Relaxed crystal structures

RbKFe4S6 (Amm2), relaxed in r2SCAN:
{"group": "Amm2", "cell": {"a": 5.48, "b": 9.156, "c": 11.304}, "sites": [["Rb", "2a", 0, 0, 0], ["K", "2b", 0.5, 0, 0.3412], ["Fe", "8f", 0.2499, 0.1458, 0.6697], ["S", "2a", 0, 0, 0.5551], ["S", "2b", 0.5, 0, 0.7847], ["S", "4d", 0, 0.2213, 0.279], ["S", "4e", 0.5, 0.2268, 0.0568]]}

KCoFeS2 (I-4m2), relaxed in r2SCAN:
{"group": "I-4m2", "cell": {"a": 3.673, "c": 13.851}, "sites": [["K", "2a", 0, 0, 0], ["Fe", "2c", 0, 0.5, 0.25], ["Co", "2d", 0, 0.5, 0.75], ["S", "4e", 0, 0, 0.3578]]}

KCoFeS2 (I-4m2), no spin, relaxed in r2SCAN:
{"group": "I-4m2", "cell": {"a": 3.613, "c": 12.858}, "sites": [["K", "2a", 0, 0, 0], ["Fe", "2c", 0, 0.5, 0.25], ["Co", "2d", 0, 0.5, 0.75], ["S", "4e", 0, 0, 0.3453]]}

KFe2S4 (I4/m), relaxed in r2SCAN:
{"group": "I4/m", "cell": {"a": 7.875, "c": 5.352}, "sites": [["K", "2b", 0, 0, 0.5], ["Fe", "4d", 0, 0.5, 0.25], ["S", "8h", 0.1154, 0.3143, 0]]}

KFe3S6 (I4/mcm), relaxed in r2SCAN:
{"group": "I4/mcm", "cell": {"a": 8.051, "c": 16.177}, "sites": [["K", "4a", 0, 0, 0.25], ["Fe", "4b", 0, 0.5, 0.25], ["Fe", "8g", 0, 0.5, 0.0825], ["S", "8h", 0.1475, 0.6475, 0], ["S", "16l", 0.1498, 0.6498, 0.3341]]}

KFeS2 (I-42d), relaxed in r2SCAN:
{"group": "I-42d", "cell": {"a": 6.809, "c": 8.766}, "sites": [["K", "4b", 0, 0, 0.5], ["Fe", "4a", 0, 0, 0], ["S", "8d", 0.1396, 0.25, 0.125]]}

NaFeS2 (I-42d), relaxed in r2SCAN:
{"group": "I-42d", "cell": {"a": 6.146, "c": 9.688}, "sites": [["Na", "4b", 0, 0, 0.5], ["Fe", "4a", 0, 0, 0], ["S", "8d", 0.1765, 0.25, 0.125]]}

K3Fe4S8 (C2), relaxed in r2SCAN:
{"group": "C2", "cell": {"a": 7.182, "b": 10.984, "c": 10.827, "beta": 112.88}, "sites": [["K", "2b", 0, 0.358, 0.5], ["K", "4c", -0.0106, 0.6386, 0.2309], ["Fe", "2a", 0, 0.9989, 0], ["Fe", "2b", 0, 0.9977, 0.5], ["Fe", "4c", 0.003, 0.0018, 0.2513], ["S", "4c", 0.1824, 0.1115, 0.9208], ["S", "4c", 0.2006, 0.1067, 0.4303], ["S", "4c", 0.8029, 0.8931, 0.8228], ["S", "4c", 0.8083, 0.8921, 0.3231]]}

KFe2S2 (I4/mmm), relaxed in r2SCAN:
{"group": "I4/mmm", "cell": {"a": 3.772, "c": 13.571}, "sites": [["K", "2a", 0, 0, 0], ["Fe", "4d", 0, 0.5, 0.25], ["S", "4e", 0, 0, 0.3552]]}
